Relaxed surfaces of TlNi4O8 (I4/m)

Miller indices refer to the conventional cell with roughly a = 9.7 Å, c = 2.9 Å. A slab's termination, or an adsorbate's site, needn't be the most stable one. Unless it was free, the lattice is the bulk crystal's, which may come from another functional.

A (110) slab (16 Ni, 32 O and 4 Tl atoms, net moment 4 μB), relaxed in r2SCAN with the first 18 atoms held:
52
Lattice="5.7211 0 0 1.4303 6.7383 0 0 0 27.8765" pbc="T T F"
O 2.861 6.412 11.542
O 5.721 6.412 11.542
O 1.43 4.229 12.009
O 4.291 4.229 12.009
Ni 2.861 3.27 12.699
Ni 5.721 3.27 12.699
O 1.43 2.396 13.612
O 4.291 2.396 13.612
Tl 0 0 13.938
Tl 2.861 0 13.938
O 2.861 4.342 14.265
O 5.721 4.342 14.265
Ni 1.43 3.468 15.177
Ni 4.291 3.468 15.177
O 2.861 2.51 15.867
O 5.721 2.51 15.867
O 1.43 0.326 16.335
O 4.291 0.326 16.335
Tl 5.716 6.286 7.282
O 1.406 4.172 7.575
O 4.315 4.166 7.571
Ni 5.722 3.434 8.518
Ni 2.86 3.493 8.513
O 1.444 2.438 9.082
O 4.277 2.434 9.083
O 2.87 0.307 9.599
O 5.711 0.313 9.597
O 2.861 4.839 9.733
O 5.721 4.825 9.73
Ni 1.433 1.225 10.437
Ni 4.288 1.227 10.451
Ni 1.431 5.514 10.681
Ni 4.291 5.513 10.682
O 2.858 1.926 11.41
O 5.724 1.934 11.401
O 1.433 4.812 16.467
O 4.288 4.805 16.476
Ni 2.86 1.224 17.196
Ni 5.721 1.225 17.195
Ni 2.858 5.514 17.439
Ni 5.724 5.512 17.426
O 1.43 1.899 18.143
O 4.291 1.913 18.146
O 1.421 6.431 18.278
O 4.301 6.425 18.279
O 2.846 4.3 18.795
O 5.735 4.304 18.793
Ni 1.431 3.245 19.364
Ni 4.29 3.304 19.359
O 2.884 2.566 20.302
O 5.697 2.573 20.306
Tl 4.296 0.452 20.595

A (110) slab (8 Ni, 16 O and 2 Tl atoms, net moment 2 μB), relaxed in r2SCAN with the first 11 atoms held:
26
Lattice="2.8605 0 0 1.4303 6.7383 0 0 0 27.409" pbc="T T F"
O 1.43 2.396 11.216
Tl 0 0 11.542
O 2.861 4.342 11.868
Ni 1.43 3.468 12.781
O 2.861 2.51 13.471
O 1.43 0.326 13.938
O 1.43 4.809 14.051
Ni 2.861 1.239 14.812
Ni 2.861 5.499 15.01
O 1.43 1.929 15.771
O 1.43 6.412 15.884
O 2.861 0.423 7.315
O 2.861 4.894 7.472
Ni 1.43 1.322 8.156
Ni 1.43 5.611 8.353
O 2.861 2.301 8.773
O 2.861 6.466 9.276
O 1.43 4.329 9.715
Ni 2.861 3.313 10.316
O 2.861 4.27 16.406
Ni 1.43 3.266 17.045
O 2.861 2.321 17.852
Tl 2.861 6.691 18.27
O 1.43 4.239 18.71
Ni 2.861 3.245 19.503
O 1.43 2.421 20.274

A (100) slab (24 Ni, 48 O and 6 Tl atoms, net moment 6 μB), relaxed in r2SCAN with the first 32 atoms held:
78
Lattice="5.7211 0 0 0 9.5293 0 0 0 28.694" pbc="T T F"
O 0 7.903 11.554
O 2.861 7.903 11.554
Tl 0 4.765 11.965
Tl 2.861 4.765 11.965
O 0 1.626 12.375
O 2.861 1.626 12.375
O 1.43 6.69 13.428
O 4.291 6.69 13.428
Ni 0 7.953 13.401
Ni 2.861 7.953 13.401
Ni 1.43 1.436 13.541
Ni 4.291 1.436 13.541
O 1.43 9.119 13.591
O 4.291 9.119 13.591
O 1.43 3.301 13.89
O 4.291 3.301 13.89
O 0 1.464 14.804
O 2.861 1.464 14.804
O 0 5.175 15.103
O 2.861 5.175 15.103
Ni 0 3.329 15.153
Ni 2.861 3.329 15.153
Ni 1.43 6.341 15.293
Ni 4.291 6.341 15.293
O 0 7.604 15.266
O 2.861 7.604 15.266
O 1.43 3.138 16.319
O 4.291 3.138 16.319
Tl 1.43 0 16.729
Tl 4.291 0 16.729
O 1.43 6.391 17.14
O 4.291 6.391 17.14
Tl 4.29 9.285 7.26
O 1.43 6.49 7.625
O 4.291 6.519 7.616
O 0.002 4.443 8.412
O 2.859 4.443 8.412
O 2.868 2.057 8.681
O 5.713 2.057 8.681
Ni 1.43 3.306 8.669
Ni 4.291 3.315 8.679
Ni 0.003 6.275 8.752
Ni 2.857 6.275 8.752
O 2.866 8.101 9.149
O 5.716 8.101 9.149
O 1.43 6.242 10.023
O 4.291 6.232 10.019
O 4.291 0.446 10.276
O 1.43 0.454 10.283
Ni 1.43 8.126 10.379
Ni 4.291 8.106 10.392
Ni 0 1.616 10.517
Ni 2.86 1.616 10.517
O 1.43 2.857 10.601
O 4.291 2.856 10.607
O 0 1.908 18.087
O 2.861 1.908 18.093
Ni 1.43 3.148 18.177
Ni 4.291 3.149 18.177
Ni 0 6.188 18.302
Ni 2.861 6.168 18.315
O 0 4.318 18.418
O 2.861 4.311 18.411
O 0 8.062 18.675
O 2.861 8.052 18.671
O 1.425 6.193 19.545
O 4.296 6.193 19.545
Ni 1.433 8.019 19.942
Ni 4.288 8.019 19.942
Ni 0 1.449 20.015
Ni 2.861 1.459 20.025
O 1.423 2.708 20.013
O 4.298 2.707 20.013
O 1.432 0.322 20.282
O 4.289 0.322 20.282
O 0 7.775 21.078
O 2.861 7.804 21.069
Tl 0.001 5.009 21.434

A (121) slab (20 Ni, 40 O and 5 Tl atoms, net moment 10.7 μB), relaxed in r2SCAN with the first 21 atoms held:
65
Lattice="6.8884 0 0 0.8909 7.9386 0 0 0 25.8742" pbc="T T F"
Ni 1.509 3.379 10.99
O 2.752 2.101 11.475
O 2.481 4.857 11.549
O 3.235 7.399 11.5
O 4.544 0.54 11.999
O 5.299 3.082 11.95
O 5.028 5.837 12.024
Ni 6.27 4.559 12.509
O 0.913 3.478 12.8
Tl 0.297 0.74 12.937
Ni 3.987 2.15 12.858
Ni 4.387 7.268 13.016
O 7.46 5.94 13.074
Ni 2.103 4.859 13.365
O 2.938 0.939 13.875
O 3.346 3.581 13.85
O 3.075 6.337 13.924
O 5.893 4.561 14.325
O 5.138 2.02 14.374
O 5.621 7.317 14.399
Ni 6.864 6.039 14.884
Tl 5.827 4.335 6.197
O 4.086 0.179 7.194
O 4.101 5.537 7.231
O 3.903 2.896 7.266
Ni 5.021 1.558 7.826
O 6.614 0.556 8.053
Ni 3.824 7.114 8.132
O 6.294 2.929 8.347
Ni 3.269 4.271 8.286
Ni 0.893 1.838 8.697
O 2.223 0.621 9.086
O 2.688 5.931 9.112
O 1.898 3.349 9.151
Tl 7.338 6.748 9.601
O 4.719 1.611 9.685
O 4.49 4.373 9.707
O 4.939 7.009 9.765
Ni 5.699 3.092 10.167
Ni 3.411 0.673 10.522
O 0.307 2.017 10.558
O 6.899 4.484 10.696
Ni 3.809 5.791 10.668
Ni 4.564 3.627 15.206
O 1.475 4.934 15.178
O 1.177 7.401 15.316
Ni 4.071 0.806 15.352
Ni 2.674 6.326 15.707
O 3.434 2.409 16.109
O 3.884 5.045 16.167
O 3.654 7.807 16.189
Tl 1.036 2.67 16.273
O 6.476 6.069 16.723
O 5.26 0.859 16.788
O 5.686 3.487 16.762
Ni 7.48 7.58 17.177
O 2.079 6.489 17.528
Ni 5.104 5.147 17.588
Ni 4.549 2.304 17.743
O 0.868 0.923 17.821
Ni 3.352 7.86 18.048
O 4.273 3.882 18.643
O 4.47 6.523 18.608
O 3.396 1.301 18.68
Tl 2.547 5.083 19.677

A (120) slab (20 Ni, 40 O and 5 Tl atoms, net moment 9.4 μB), relaxed in r2SCAN with the first 23 atoms held:
65
Lattice="2.8605 0 0 0 21.3083 0 0 0 24.7792" pbc="T T F"
Ni 0 14.774 10.591
Ni 1.43 17.188 11.187
O 0 6.147 11.506
O 0 13.145 11.462
O 0 20.816 11.594
O 1.43 15.364 11.709
Ni 1.43 12.017 11.813
Tl 1.43 8.523 11.954
Ni 1.43 5.029 12.096
O 1.43 1.683 12.2
O 0 17.539 12.314
O 0 3.902 12.447
O 0 10.9 12.402
Ni 1.43 21.167 12.722
Ni 0 2.272 13.318
O 1.43 12.539 13.637
O 1.43 19.537 13.592
O 1.43 5.9 13.725
O 0 0.448 13.839
Ni 0 18.41 13.944
Tl 0 14.916 14.085
Ni 0 11.422 14.227
O 0 8.075 14.331
O 0 14.83 7.21
O 0 0.52 7.259
O 0 7.932 7.623
Ni 1.43 20.729 7.649
Tl 1.43 17 7.717
O 0 6.586 7.759
O 1.43 10.415 7.829
Ni 1.43 13.769 7.766
O 0 12.615 7.883
O 0 19.548 8.084
O 1.43 4.042 8.559
Ni 1.43 8.739 8.623
Ni 0 11.106 8.888
Tl 0 1.969 9.322
O 1.43 14.488 9.459
O 1.43 4.897 9.583
Ni 0 6.187 9.593
O 0 9.436 9.63
O 1.43 21.072 9.552
O 1.43 7.35 9.761
O 1.43 11.618 9.963
Ni 0 19.926 9.976
O 0 16.605 10.065
O 1.43 18.775 10.249
O 1.43 2.592 14.449
O 1.43 10.283 14.527
O 1.43 17.288 14.517
Ni 0 6.291 14.866
Ni 1.43 8.663 15.446
O 0 4.703 15.763
O 0 19.023 15.752
Ni 1.43 3.577 16.009
O 1.43 6.881 15.959
O 0 12.061 15.957
Tl 1.43 0.396 16.211
Ni 1.43 17.983 16.386
O 0 9.105 16.498
O 0 2.569 16.679
Ni 1.43 12.639 16.888
O 0 17.087 17.197
O 1.43 14.259 17.697
Ni 0 15.419 17.843
